Relaxed structures from a DFT study of HfCl4 adsorbed on hydroxylated bixbyite In2O3(111), with 3.4 bridging OH per nm²

They can include metastable forms and reference structures, such as a clean host or a free molecule. Learned potentials proposed many of the starting structures, and made any amorphous part.

A slab (Cl4H12HfIn48O78), relaxed in r2SCAN+rVV10 with the first 49 atoms held:
143
Lattice="14.3236 0 0 -7.1618 12.4046 0 0 0 32" pbc="T T F"
H 4.276 0.312 5.001
H 11.913 3.546 5
H 5.291 8.563 5
H 0.086 6.326 5.257
H -1.729 9.163 5.256
H 1.632 9.319 5.257
O 4.125 0.157 5.938
O 12.12 3.493 5.937
O 5.232 8.755 5.94
O -0.043 6.332 6.211
O 1.694 9.202 6.211
O -1.659 9.272 6.21
O 3.449 5.996 6.622
O -3.696 6.417 6.621
O 0.241 12.394 6.621
O 8.838 3.029 6.812
O 5.363 3.233 6.812
O 7.277 6.14 6.812
O 10.528 0.131 6.859
O 2.008 3.218 6.858
O 8.942 9.053 6.859
In -1.904 5.331 7.169
In 3.492 8.091 7.17
In -1.595 11.385 7.169
In 3.666 1.933 7.328
In 7.031 1.986 7.265
In 10.812 2.209 7.328
In 9.084 5.096 7.264
In 5.364 5.319 7.264
In 7 8.26 7.328
In -0.003 8.269 7.389
In 1.7 5.216 7.525
In -3.497 8.32 7.525
In 1.79 11.269 7.525
In 0.347 2.245 7.673
In -5.394 10.978 7.673
In 5.04 11.583 7.672
O 1.87 0.644 7.817
O 12.826 1.298 7.816
O 6.782 10.46 7.818
O -0.257 4.351 8.133
O 3.517 10.007 8.134
O -3.268 10.448 8.133
O 5.279 0.783 8.196
O 11.002 4.181 8.196
O 5.197 7.437 8.195
O -1.653 7.294 8.305
O 1.667 7.327 8.305
O -0.021 10.185 8.306
O 7.333 2.203 9.348
O 5.464 4.929 9.32
O 8.721 5.174 9.337
O 3.479 2.357 9.508
O 7.461 8.203 9.517
O 10.543 1.826 9.551
O 1.931 4.899 9.681
O -3.876 8.281 9.704
O 1.956 11.659 9.696
O 0.294 2.029 9.834
O -5.555 11.13 9.835
O 5.244 11.647 9.841
In 2.054 0.873 10.129
In 12.548 1.347 10.148
In 6.886 10.182 10.15
In 5.405 1.292 10.196
In 10.502 4.031 10.21
In 5.577 7.064 10.204
In 0.002 4.152 10.31
In -3.569 10.324 10.335
In 3.551 10.33 10.336
In 7.163 4.103 10.377
In 3.808 4.238 10.437
In 0.228 10.524 10.374
In 1.767 6.958 10.473
In 8.912 6.969 10.456
In -2.053 7.392 10.489
In 8.781 1.181 10.562
O -0.301 6.254 10.777
O -1.926 3.383 10.935
O 5.185 9.045 10.912
O 1.765 9.111 10.911
O -1.551 9.557 10.899
O -3.278 12.383 10.895
O 6.898 0.041 11.148
O 10.832 5.911 11.125
O 3.757 6.441 11.079
O 5.59 3.026 11.374
O 8.903 3.244 11.402
O 6.998 6.004 11.37
O 12.676 0.945 12.28
O 1.64 1.009 12.265
O 7.2 10.487 12.27
O 3.319 4.099 12.439
O 9.012 7.467 12.443
O 0.275 3.958 12.476
O -3.919 10.171 12.481
O 3.6 10.669 12.49
O 9.059 0.735 12.685
O 1.511 6.971 12.728
O -1.874 7.598 12.786
In -0.325 6.045 12.984
In -1.662 3.066 13.096
In 2.123 9.046 13.09
In 5.392 9.428 13.082
In -1.865 9.644 13.119
In -3.759 12.37 13.056
In 0.036 0.001 13.184
In 7.093 0.234 13.326
In 3.509 6.072 13.311
In 10.649 6.328 13.334
In 10.95 0.171 13.425
In 5.175 3.246 13.44
In 1.889 2.963 13.469
In 8.987 2.981 13.498
In 7.292 6.301 13.451
In 8.738 9.276 13.46
O -1.878 11.677 13.523
O 3.874 8.115 13.678
O 0.45 10.185 13.699
O -1.991 5.049 13.769
O 7.018 2.296 13.888
O 8.964 5.046 13.875
O 5.466 5.284 13.871
O 3.659 1.862 14.009
O 10.918 2.248 13.996
O 6.916 8.31 14.016
O 5.587 11.465 14.333
O 0.037 1.954 14.379
O -5.47 11.428 14.373
O 2.203 4.804 14.649
O -4.292 7.972 14.69
H -0.101 1.95 15.333
H 5.546 11.338 15.287
H -5.391 11.566 15.324
H -3.886 8.151 15.542
O 0.114 12.251 15.469
H 2.1 4.971 15.59
Cl 2.936 11.152 15.612
Cl 1.413 8.006 15.78
Cl -1.804 9.451 15.79
Hf 0.535 10.304 15.799
H 7.217 0.602 16.058
Cl 0.493 10.581 18.157

A slab (Cl4H12HfIn48O78), relaxed in r2SCAN+rVV10 with the first 49 atoms held:
143
Lattice="14.3236 0 0 -7.1618 12.4046 0 0 0 32" pbc="T T F"
H 4.276 0.312 5.001
H 11.913 3.546 5
H 5.291 8.563 5
H 0.086 6.326 5.257
H -1.729 9.163 5.256
H 1.632 9.319 5.257
O 4.125 0.157 5.938
O 12.12 3.493 5.937
O 5.232 8.755 5.94
O -0.043 6.332 6.211
O 1.694 9.202 6.211
O -1.659 9.272 6.21
O 3.449 5.996 6.622
O -3.696 6.417 6.621
O 0.241 12.394 6.621
O 8.838 3.029 6.812
O 5.363 3.233 6.812
O 7.277 6.14 6.812
O 10.528 0.131 6.859
O 2.008 3.218 6.858
O 8.942 9.053 6.859
In -1.904 5.331 7.169
In 3.492 8.091 7.17
In -1.595 11.385 7.169
In 3.666 1.933 7.328
In 7.031 1.986 7.265
In 10.812 2.209 7.328
In 9.084 5.096 7.264
In 5.364 5.319 7.264
In 7 8.26 7.328
In -0.003 8.269 7.389
In 1.7 5.216 7.525
In -3.497 8.32 7.525
In 1.79 11.269 7.525
In 0.347 2.245 7.673
In -5.394 10.978 7.673
In 5.04 11.583 7.672
O 1.87 0.644 7.817
O 12.826 1.298 7.816
O 6.782 10.46 7.818
O -0.257 4.351 8.133
O 3.517 10.007 8.134
O -3.268 10.448 8.133
O 5.279 0.783 8.196
O 11.002 4.181 8.196
O 5.197 7.437 8.195
O -1.653 7.294 8.305
O 1.667 7.327 8.305
O -0.021 10.185 8.306
O 7.318 2.231 9.334
O 5.449 4.946 9.323
O 8.707 5.186 9.329
O 10.548 1.825 9.541
O 3.474 2.345 9.523
O 7.444 8.216 9.526
O 1.951 4.885 9.678
O -3.908 8.277 9.689
O 1.943 11.651 9.713
O 0.307 2.033 9.831
O 5.25 11.65 9.849
O -5.546 11.131 9.855
In 12.564 1.365 10.113
In 2.061 0.866 10.162
In 5.389 1.315 10.195
In 10.495 4.033 10.203
In 5.565 7.068 10.207
In 6.889 10.185 10.178
In 0.01 4.151 10.304
In -3.559 10.322 10.331
In 3.565 10.323 10.307
In 7.156 4.122 10.37
In 8.758 1.19 10.512
In 3.817 4.231 10.463
In 1.783 6.929 10.452
In 8.898 6.977 10.461
In -2.071 7.374 10.456
In 0.248 10.492 10.464
O -0.283 6.248 10.755
O 1.884 9.033 10.78
O -1.6 9.536 10.807
O -1.925 3.392 10.928
O 5.182 9.043 10.945
O -3.253 12.38 10.971
O 6.848 0.09 11.138
O 10.799 5.905 11.115
O 3.76 6.442 11.128
O 5.577 3.064 11.368
O 8.894 3.251 11.377
O 6.996 6.019 11.373
O 12.743 0.974 12.239
O 1.634 0.988 12.282
O 7.168 10.488 12.312
O 0.281 3.967 12.473
O 3.314 4.108 12.46
O 9.002 7.499 12.454
O -3.81 10.192 12.528
O 3.595 10.68 12.51
O 9.123 0.745 12.601
O -1.911 7.551 12.68
O 1.468 7 12.793
O 0.345 10.297 12.754
In -0.359 6.048 12.957
In 2.045 9.092 12.955
In -1.748 9.596 13.044
In -1.646 3.092 13.092
In 5.352 9.399 13.107
In -3.741 12.322 13.112
In 11.021 0.242 13.243
In -7.127 12.401 13.224
In 7.207 0.093 13.258
In 3.482 6.08 13.337
In 10.642 6.344 13.327
In 1.896 2.947 13.455
In 8.975 2.977 13.464
In 5.208 3.213 13.454
In 7.281 6.303 13.453
In 8.766 9.29 13.501
O 7.043 2.191 13.791
O -2.005 5.052 13.777
O 3.742 8.175 13.761
O 3.673 1.831 13.941
O 8.955 5.046 13.855
O 5.454 5.275 13.878
O 10.925 2.253 13.966
O 6.895 8.308 14.026
O -1.856 11.615 14.023
O 0.031 1.956 14.382
O -5.511 11.406 14.354
O 5.448 11.534 14.38
O 2.182 4.787 14.681
O -4.21 8.026 14.676
H -0.077 1.966 15.34
H -5.248 11.432 15.292
H 5.48 11.484 15.342
O 0.489 11.932 15.306
Cl -0.961 8.973 15.412
H -3.775 8.284 15.496
H 2.276 4.801 15.638
H 8.149 0.126 15.872
Hf -1.411 11.486 16.118
Cl 5.363 1.349 16.651
Cl -3.686 10.759 16.681
Cl -0.362 10.894 18.158

A slab (Cl4H12HfIn48O78), relaxed in r2SCAN+rVV10 with the first 49 atoms held:
143
Lattice="14.3236 0 0 -7.1618 12.4046 0 0 0 32" pbc="T T F"
H 4.276 0.312 5.001
H 11.913 3.546 5
H 5.291 8.563 5
H 0.086 6.326 5.257
H -1.729 9.163 5.256
H 1.632 9.319 5.257
O 4.125 0.157 5.938
O 12.12 3.493 5.937
O 5.232 8.755 5.94
O -0.043 6.332 6.211
O 1.694 9.202 6.211
O -1.659 9.272 6.21
O 3.449 5.996 6.622
O -3.696 6.417 6.621
O 0.241 12.394 6.621
O 8.838 3.029 6.812
O 5.363 3.233 6.812
O 7.277 6.14 6.812
O 10.528 0.131 6.859
O 2.008 3.218 6.858
O 8.942 9.053 6.859
In -1.904 5.331 7.169
In 3.492 8.091 7.17
In -1.595 11.385 7.169
In 3.666 1.933 7.328
In 7.031 1.986 7.265
In 10.812 2.209 7.328
In 9.084 5.096 7.264
In 5.364 5.319 7.264
In 7 8.26 7.328
In -0.003 8.269 7.389
In 1.7 5.216 7.525
In -3.497 8.32 7.525
In 1.79 11.269 7.525
In 0.347 2.245 7.673
In -5.394 10.978 7.673
In 5.04 11.583 7.672
O 1.87 0.644 7.817
O 12.826 1.298 7.816
O 6.782 10.46 7.818
O -0.257 4.351 8.133
O 3.517 10.007 8.134
O -3.268 10.448 8.133
O 5.279 0.783 8.196
O 11.002 4.181 8.196
O 5.197 7.437 8.195
O -1.653 7.294 8.305
O 1.667 7.327 8.305
O -0.021 10.185 8.306
O 7.306 2.268 9.313
O 5.462 4.956 9.328
O 8.727 5.229 9.328
O 10.556 1.838 9.514
O 3.479 2.349 9.532
O 7.44 8.202 9.54
O 1.949 4.891 9.693
O -3.903 8.285 9.689
O 1.957 11.653 9.685
O 0.292 2.013 9.845
O -5.56 11.133 9.85
O 5.242 11.623 9.86
In 6.888 10.182 10.146
In 2.053 0.868 10.171
In 5.407 1.309 10.203
In 12.531 1.331 10.175
In 10.514 4.057 10.21
In 5.578 7.059 10.21
In -0.006 4.144 10.306
In -3.568 10.334 10.321
In 3.528 10.313 10.32
In 7.176 4.131 10.352
In 1.778 6.96 10.438
In 8.759 1.21 10.451
In 3.825 4.223 10.454
In 8.928 6.996 10.46
In -2.03 7.402 10.467
In 0.252 10.518 10.456
O -0.285 6.243 10.801
O 1.884 9.034 10.811
O -1.616 9.528 10.77
O -1.937 3.373 10.949
O 5.181 9.039 10.932
O -3.268 12.391 10.945
O 6.88 0.122 11.106
O 10.851 5.952 11.134
O 3.773 6.41 11.125
O 8.896 3.315 11.35
O 5.597 3.083 11.385
O 6.999 6.001 11.402
O 1.655 0.943 12.327
O 12.656 0.89 12.3
O 7.221 10.428 12.319
O 0.295 3.909 12.436
O 9.162 0.851 12.454
O 3.382 4.036 12.498
O 9.011 7.498 12.479
O -3.854 10.197 12.505
O 0.326 10.333 12.645
O 3.529 10.56 12.568
O 1.536 7.031 12.7
O -1.813 7.629 12.822
In -0.257 6.015 13.021
In 5.353 9.508 13.018
In -1.717 9.701 12.987
In -1.665 3.034 13.104
In 1.975 9.126 13.117
In -3.659 12.342 13.115
In 3.335 6.002 13.242
In 7.161 12.381 13.232
In 7.319 0.043 13.318
In -3.565 6.364 13.33
In 9.031 2.9 13.426
In 7.5 6.185 13.418
In 10.821 0.145 13.519
In 1.871 2.897 13.465
In 5.228 3.18 13.463
In 8.792 9.304 13.486
O 7.056 2.202 13.842
O -1.929 5.042 13.77
O 9.149 4.981 13.777
O -1.786 11.647 13.777
O 4.024 7.967 13.937
O 3.669 1.851 14.046
O 10.945 2.235 14.036
O 5.422 5.479 14.027
O 6.749 8.194 14.014
O 5.46 11.433 14.35
O 0.023 1.922 14.395
O -5.532 11.352 14.425
O 1.863 4.855 14.522
O -4.152 8.106 14.71
O 1.866 12.067 14.698
H -0.129 1.942 15.347
Hf 5.347 7.251 15.338
Cl 1.006 8.844 15.337
H 5.485 11.097 15.265
H -5.49 11.432 15.385
H 1.786 11.421 15.41
H 2.032 5 15.462
H -4.384 7.886 15.619
Cl 7.464 6.295 16.219
Cl 3.761 6.127 16.747
Cl 5.363 9.309 16.655

A slab (Cl4H12HfIn48O78), relaxed in r2SCAN+rVV10 with the first 49 atoms held:
143
Lattice="14.3236 0 0 -7.1618 12.4046 0 0 0 32" pbc="T T F"
H 4.276 0.312 5.001
H 11.913 3.546 5
H 5.291 8.563 5
H 0.086 6.326 5.257
H -1.729 9.163 5.256
H 1.632 9.319 5.257
O 4.125 0.157 5.938
O 12.12 3.493 5.937
O 5.232 8.755 5.94
O -0.043 6.332 6.211
O 1.694 9.202 6.211
O -1.659 9.272 6.21
O 3.449 5.996 6.622
O -3.696 6.417 6.621
O 0.241 12.394 6.621
O 8.838 3.029 6.812
O 5.363 3.233 6.812
O 7.277 6.14 6.812
O 10.528 0.131 6.859
O 2.008 3.218 6.858
O 8.942 9.053 6.859
In -1.904 5.331 7.169
In 3.492 8.091 7.17
In -1.595 11.385 7.169
In 3.666 1.933 7.328
In 7.031 1.986 7.265
In 10.812 2.209 7.328
In 9.084 5.096 7.264
In 5.364 5.319 7.264
In 7 8.26 7.328
In -0.003 8.269 7.389
In 1.7 5.216 7.525
In -3.497 8.32 7.525
In 1.79 11.269 7.525
In 0.347 2.245 7.673
In -5.394 10.978 7.673
In 5.04 11.583 7.672
O 1.87 0.644 7.817
O 12.826 1.298 7.816
O 6.782 10.46 7.818
O -0.257 4.351 8.133
O 3.517 10.007 8.134
O -3.268 10.448 8.133
O 5.279 0.783 8.196
O 11.002 4.181 8.196
O 5.197 7.437 8.195
O -1.653 7.294 8.305
O 1.667 7.327 8.305
O -0.021 10.185 8.306
O 7.324 2.229 9.329
O 5.469 4.94 9.314
O 8.72 5.193 9.328
O 10.541 1.857 9.541
O 3.472 2.34 9.515
O 7.453 8.214 9.534
O 1.948 4.879 9.685
O -3.904 8.267 9.694
O 1.961 11.64 9.69
O -5.568 11.142 9.846
O 0.279 2.05 9.861
O 5.256 11.65 9.85
In 12.532 1.345 10.148
In 2.045 0.883 10.177
In 5.414 1.268 10.211
In 10.483 4.041 10.211
In 5.588 7.065 10.203
In 6.883 10.19 10.173
In 0.001 4.189 10.321
In -3.573 10.334 10.307
In 3.568 10.325 10.323
In 7.148 4.121 10.352
In -2.027 7.382 10.438
In 8.753 1.172 10.462
In 3.827 4.211 10.452
In 1.817 6.924 10.457
In 8.903 6.977 10.456
In 0.26 10.459 10.469
O -0.283 6.253 10.811
O 1.894 9.037 10.771
O -1.616 9.527 10.803
O -1.928 3.394 10.934
O 5.2 9.036 10.947
O -3.276 12.393 10.951
O 6.888 0.029 11.136
O 10.822 5.929 11.126
O 3.824 6.382 11.106
O 5.581 3.04 11.351
O 8.856 3.339 11.403
O 7.03 6.013 11.385
O 12.578 0.932 12.323
O 1.601 0.995 12.304
O 7.147 10.497 12.33
O -3.927 10.191 12.438
O 9.147 0.85 12.481
O 3.314 4.041 12.456
O 8.963 7.453 12.502
O 3.59 10.64 12.508
O 0.215 4.066 12.57
O 1.62 6.952 12.646
O -1.845 7.555 12.7
O 0.348 10.157 12.825
In -1.608 3.012 13.02
In 2.093 9.036 12.988
In -1.828 9.615 13.025
In -0.251 6.129 13.119
In 5.352 9.4 13.117
In -3.706 12.326 13.107
In 14.3 0.008 13.237
In -3.634 6.51 13.244
In 3.535 6.042 13.319
In 0.128 12.308 13.332
In 8.767 2.815 13.418
In 5.154 3.13 13.427
In 10.818 0.135 13.489
In 1.872 2.959 13.523
In 7.297 6.284 13.464
In 8.732 9.331 13.468
O 6.898 1.99 13.779
O 5.537 5.19 13.843
O 3.814 8.124 13.778
O -1.835 11.551 13.771
O -2.276 4.933 13.939
O 3.621 1.806 14.039
O 10.88 2.459 14.018
O 9.193 4.964 14.03
O 6.927 8.299 14.048
O 0.004 1.959 14.353
O -5.513 11.417 14.4
O 5.429 11.512 14.428
O -3.889 8.36 14.523
O 2.349 4.757 14.7
O 1.927 11.952 14.716
H -0.301 2.107 15.267
Hf 10.765 4.144 15.343
Cl -0.015 7.121 15.335
H 1.83 5.153 15.41
H 5.476 11.432 15.388
H -5.417 11.538 15.352
H -3.845 8.141 15.464
H 1.851 12.268 15.623
Cl 8.881 2.79 16.225
Cl -1.78 3.105 16.658
Cl 10.587 6.083 16.748
